Relaxed surfaces of Ni2MnSb (Fm-3m)

Miller indices refer to the conventional cell with roughly a = 6.0 Å. A slab's termination, or an adsorbate's site, needn't be the most stable one. Unless it was free, the lattice is the bulk crystal's, which may come from another functional.

A (110) slab (5 Mn, 10 Ni and 5 Sb atoms, net moment 20.6 μB), relaxed in PBEsol:
20
Lattice="4.2186 0 0 0 5.966 0 0 0 22.7172" pbc="T T F"
Sb 0 2.983 6.905
Mn 0 0 7.138
Ni 2.109 1.519 7.324
Ni 2.109 4.447 7.324
Ni 0 1.576 9.19
Ni 0 4.39 9.19
Sb 2.109 0 9.279
Mn 2.109 2.983 9.283
Mn 0 0 11.359
Ni 2.109 1.475 11.359
Sb 0 2.983 11.359
Ni 2.109 4.491 11.359
Sb 2.109 0 13.438
Mn 2.109 2.983 13.434
Ni 0 1.576 13.528
Ni 0 4.39 13.528
Ni 2.109 1.519 15.393
Ni 2.109 4.447 15.393
Mn 0 0 15.579
Sb 0 2.983 15.813

A (331) slab (16 Mn, 32 Ni and 16 Sb atoms, net moment 63 μB), relaxed in PBEsol:
64
Lattice="8.4372 0 0 2.1093 9.1942 0 0 0 25.2295" pbc="T T F"
Sb 3.877 2.789 7.277
Ni 1.747 1.427 7.761
Mn 3.84 0.033 7.855
Mn 8.091 0.089 7.931
Ni 5.939 1.372 7.866
Sb 1.707 6.398 8.219
Ni 8.065 7.935 8.319
Sb 6.03 6.354 8.376
Ni 3.865 7.828 8.389
Ni 3.832 5.033 8.677
Mn 5.967 3.558 9.035
Ni 8.112 4.928 9.04
Mn 1.811 3.507 9.069
Ni 8.069 2.244 9.192
Ni 3.966 1.85 9.78
Sb 1.753 0.574 9.982
Sb 6.181 0.525 10.105
Ni 6.009 8.304 10.185
Ni 1.894 8.097 10.285
Mn 8.16 6.875 10.522
Mn 4.05 6.764 10.568
Ni 1.782 5.497 10.702
Ni 6.195 5.327 10.947
Sb 3.931 4.022 11.056
Sb 8.358 3.778 11.283
Ni 6.035 2.653 11.492
Ni 2.108 2.323 11.802
Mn 8.299 1.02 11.892
Mn 4.225 0.892 12.072
Ni 4.097 8.771 12.284
Ni 8.508 8.634 12.443
Sb 6.271 7.335 12.569
Sb 2.166 7.182 12.66
Ni 8.367 5.884 12.787
Ni 4.34 5.746 12.945
Mn 2.102 4.431 13.158
Mn 6.467 4.303 13.338
Ni 4.22 3 13.427
Ni 8.731 2.67 13.738
Sb 6.407 1.545 13.946
Sb 2.397 1.301 14.173
Ni 2.242 9.19 14.282
Ni 6.655 9.02 14.528
Mn 8.715 7.642 14.707
Mn 4.387 7.753 14.661
Ni 6.543 6.42 14.945
Ni 2.428 6.213 15.045
Sb 8.584 4.798 15.125
Sb 4.575 4.748 15.247
Ni 2.362 3.472 15.449
Ni 6.696 3.079 16.038
Ni 6.653 0.395 16.19
Mn 4.517 1.816 16.16
Mn 8.798 1.765 16.194
Ni 2.496 0.29 16.552
Ni 4.572 6.689 16.84
Ni 8.809 6.582 16.91
Sb 2.407 8.163 16.854
Sb 6.73 8.12 17.011
Mn 6.674 5.234 17.299
Ni 8.826 3.951 17.363
Mn 2.488 5.29 17.375
Ni 4.581 3.896 17.468
Sb 2.451 2.534 17.952

A (111) slab (6 Mn, 12 Ni and 6 Sb atoms, net moment 23.5 μB), relaxed in PBEsol:
24
Lattice="4.2186 0 0 0 7.3068 0 0 0 24.6134" pbc="T T F"
Sb 0 2.451 7.219
Ni 2.109 1.278 8.203
Ni 0 4.87 8.196
Mn 2.109 3.699 8.734
Mn 0 7.306 8.711
Ni 2.109 6.121 9.424
Ni 0 2.413 9.815
Sb 0 4.901 10.606
Sb 2.109 1.176 10.653
Ni 2.109 3.65 11.35
Ni 0 7.297 11.421
Mn 0 2.436 12.307
Mn 2.109 6.089 12.307
Ni 0 4.881 13.192
Ni 2.109 1.222 13.263
Sb 2.109 3.695 13.961
Sb 0 7.277 14.007
Ni 0 2.458 14.799
Ni 2.109 6.057 15.19
Mn 2.109 1.172 15.88
Mn 0 4.872 15.902
Ni 0 0.001 16.417
Ni 2.109 3.594 16.411
Sb 0 2.421 17.394

A (211) slab (9 Mn, 18 Ni and 9 Sb atoms, net moment 35.4 μB), relaxed in PBEsol:
36
Lattice="4.2186 0 0 0 10.3334 0 0 0 24.0224" pbc="T T F"
Sb 0 4.936 7.209
Mn 0 9.956 7.293
Ni 0 7.473 7.48
Ni 0 2.412 7.57
Sb 2.109 1.217 8.011
Ni 2.109 8.9 8.16
Mn 2.109 6.459 8.318
Ni 2.109 3.848 8.357
Ni 0 0.861 9.659
Mn 0 3.401 9.689
Ni 0 5.942 9.714
Sb 0 8.528 9.655
Ni 2.109 2.322 10.545
Mn 2.109 10.202 10.662
Sb 2.109 4.98 10.793
Ni 2.109 7.572 10.806
Sb 0 1.722 12.011
Ni 0 4.32 12.048
Mn 0 6.889 12.011
Ni 0 9.458 11.974
Ni 2.109 6.206 13.216
Sb 2.109 8.798 13.229
Mn 2.109 3.576 13.361
Ni 2.109 1.122 13.478
Mn 0 0.044 14.333
Ni 0 7.836 14.308
Ni 0 2.584 14.364
Sb 0 5.25 14.367
Mn 2.109 7.319 15.704
Ni 2.109 9.93 15.665
Ni 2.109 4.877 15.863
Sb 2.109 2.227 16.011
Ni 0 1.032 16.453
Ni 0 6.305 16.542
Mn 0 3.822 16.729
Sb 0 8.842 16.813
